Relaxed surfaces of BeGeO3 (R-3c)

Miller indices refer to the conventional cell with roughly a = 4.6 Å, c = 13.0 Å. A slab's termination, or an adsorbate's site, needn't be the most stable one. Unless it was free, the lattice is the bulk crystal's, which may come from another functional.

A (01-18) slab (14 Be, 14 Ge and 42 O atoms), relaxed in r2SCAN:
70
Lattice="4.6457 0 0 0 11.6081 0 0 0 24.1468" pbc="T T F"
O 4.381 5.426 6.689
O 0.264 11.23 6.689
Be 0.246 4.051 7.252
Be 4.4 9.855 7.252
O 4.081 2.632 7.61
O 0.564 8.436 7.61
Ge 0.134 0.995 7.717
O 1.736 4.096 7.684
Ge 4.512 6.799 7.717
O 2.909 9.9 7.684
O 1.801 1.283 8.277
O 2.844 7.087 8.277
Be 2.182 5.513 8.572
Be 2.464 11.317 8.572
Ge 2.36 3 8.995
Ge 2.286 8.804 8.995
O 3.904 0.218 9.099
O 0.742 6.022 9.099
O 3.179 4.643 9.482
O 1.466 10.447 9.482
O 0.795 3.4 10.031
O 3.851 9.204 10.031
O 3.108 2.219 10.527
Ge 4.641 5.085 10.541
O 1.538 8.023 10.527
Ge 0.005 10.889 10.541
Be 0.013 2.228 10.664
Be 4.633 8.032 10.664
O 0.793 0.942 11.075
O 3.853 6.746 11.075
O 1.535 5.505 11.569
O 3.111 11.309 11.569
Ge 2.323 1.358 12.073
Be 2.316 4.26 12.073
O 3.88 4.26 12.073
Ge 2.323 7.162 12.073
O 0.765 10.064 12.073
Be 2.33 10.064 12.073
O 1.535 3.014 12.578
O 3.111 8.818 12.578
O 3.853 1.773 13.072
O 0.793 7.578 13.072
Be 4.633 0.487 13.483
Be 0.013 6.291 13.483
O 1.538 0.496 13.62
Ge 4.641 3.434 13.606
O 3.108 6.3 13.62
Ge 0.005 9.238 13.606
O 0.795 5.119 14.116
O 3.851 10.924 14.116
O 3.179 3.876 14.665
O 1.466 9.681 14.665
O 0.742 2.498 15.048
O 3.904 8.302 15.048
Ge 2.36 5.52 15.152
Ge 2.286 11.324 15.152
Be 2.182 3.006 15.575
Be 2.464 8.81 15.575
O 2.844 1.433 15.87
O 1.801 7.237 15.87
Ge 4.512 1.72 16.429
Ge 0.134 7.524 16.429
O 0.564 0.083 16.537
O 1.736 4.424 16.463
O 4.081 5.887 16.537
O 2.909 10.228 16.463
Be 0.246 4.468 16.895
Be 4.4 10.272 16.895
O 4.381 3.093 17.458
O 0.264 8.897 17.458

A (11-26) slab (14 Be, 14 Ge and 42 O atoms), relaxed in r2SCAN:
70
Lattice="6.9583 0 0 -3.1017 7.4247 0 0 0 25.1236" pbc="T T F"
O -2.188 6.79 6.737
Be 1.983 0.462 7.091
O 0.342 7.321 7.245
O -0.321 4.342 7.283
O 1.48 1.904 7.626
O 2.365 5.162 7.632
Ge 0.588 5.702 7.766
O 3.871 2.921 8.04
Be 2.334 3.299 8.047
Ge 3.898 6.073 7.992
Be -1.446 3.693 8.17
O -0.995 2.402 9.04
O 6.833 0.021 9.134
O -2.065 5.006 9.063
Ge 0.737 1.777 9.298
Ge 4.208 1.892 9.471
O 1.503 3.463 9.539
O 0.503 5.937 9.598
O 2.582 1.004 9.715
Be -0.44 6.998 10.264
Be 2.925 7.061 10.388
O 4.893 0.63 10.714
O 2.888 5.53 10.689
O 3.945 3.107 10.803
Ge 1.172 4.743 10.872
Ge 4.654 4.832 10.937
O 0.422 1.597 11.211
O -0.589 4.091 11.202
O -1.628 6.581 11.211
Be -0.591 2.649 11.801
Be 2.902 2.678 11.863
O 0.784 6.166 12.226
O 1.804 3.664 12.292
O 2.873 1.214 12.395
Ge 1.133 0.473 12.562
Ge 4.612 0.473 12.562
O 3.248 7.157 12.728
O 4.318 4.707 12.831
O 5.338 2.205 12.898
Be -0.246 5.722 13.323
Be 3.22 5.693 13.261
O 0.792 1.79 13.913
O -0.248 4.28 13.922
O -1.259 6.774 13.913
Ge 1.467 3.539 14.186
Ge 4.95 3.628 14.251
O 2.176 5.264 14.32
O 4.331 0.317 14.41
O 3.234 2.84 14.435
Be 3.197 1.31 14.736
Be -0.397 1.373 14.859
O 3.54 7.367 15.409
O 5.618 2.434 15.525
O 4.619 4.908 15.584
Ge 1.914 6.479 15.652
Ge -1.574 6.594 15.825
O 2.391 0.925 15.99
O 1.228 3.365 16.061
O 0.159 5.969 16.084
Be 0.61 4.678 16.954
Ge 2.224 2.298 17.132
Be 3.788 5.072 17.077
O 2.25 5.45 17.084
Ge 5.533 2.669 17.358
O 3.757 3.209 17.491
O -2.317 6.467 17.497
O -0.515 4.029 17.841
O 5.78 1.05 17.879
Be 0.282 0.484 18.032
O 1.351 1.581 18.387

A (01-12) slab (6 Be, 6 Ge and 18 O atoms), relaxed in r2SCAN:
30
Lattice="4.6457 0 0 0 5.1804 0 0 0 24.2261" pbc="T T F"
O 1.811 0.65 7.063
O 0.421 3.185 7.36
Ge 0.818 4.734 7.873
Be 2.73 1.357 7.99
O 4.052 0.573 8.503
Be 4.497 2.445 8.571
O 2.93 2.733 8.706
O 1.33 4.671 9.682
O 0.674 2.129 9.884
Ge 4.524 0.534 10.438
Ge 2.215 3.074 10.353
O 2.993 1.435 10.966
O 3.723 4.081 10.955
O 0.682 0.761 12.113
Be 2.23 0.761 12.113
O 1.447 3.351 12.113
Be 4.524 3.351 12.113
O 2.993 0.087 13.26
O 3.723 2.621 13.271
Ge 4.524 0.987 13.788
Ge 2.215 3.627 13.873
O 0.674 4.573 14.342
O 1.33 2.031 14.544
O 2.93 3.969 15.52
O 4.052 0.949 15.723
Be 4.497 4.256 15.655
Be 2.73 0.165 16.236
Ge 0.818 1.968 16.353
O 0.421 3.517 16.866
O 1.811 0.872 17.163

A (10-14) slab (8 Be, 8 Ge and 24 O atoms), relaxed in r2SCAN:
40
Lattice="4.6457 0 0 0 6.9583 0 0 0 23.3064" pbc="T T F"
O 0.867 1.775 6.913
O 3.779 5.254 6.913
Be 0.053 2.889 7.565
Be 4.592 6.369 7.565
O 3.124 2.86 7.695
O 1.522 6.339 7.695
Ge 2.184 1.193 7.916
Ge 2.462 4.672 7.916
O 3.807 0.42 8.571
O 0.838 3.899 8.571
O 1.53 1.439 9.601
O 3.116 4.918 9.601
Ge 4.603 0.717 10.312
Ge 0.042 4.196 10.312
O 3.88 2.475 10.365
O 0.766 5.954 10.365
Be 2.323 2.445 10.489
Be 2.322 5.924 10.489
O 3.103 0.068 11.24
O 1.543 3.547 11.24
O 0.78 1.065 12.066
O 3.866 4.544 12.066
Be 4.645 2.167 12.818
Be 0.001 5.646 12.818
O 3.089 2.137 12.941
O 1.557 5.616 12.941
Ge 2.281 0.416 12.995
Ge 2.365 3.895 12.995
O 0.793 3.173 13.706
O 3.852 6.652 13.706
O 1.485 0.713 14.736
O 3.161 4.192 14.736
Ge 0.139 3.419 15.39
Ge 4.507 6.898 15.39
O 3.844 1.751 15.611
O 0.801 5.231 15.611
Be 2.27 1.722 15.741
Be 2.376 5.202 15.741
O 1.456 2.837 16.394
O 3.189 6.316 16.394
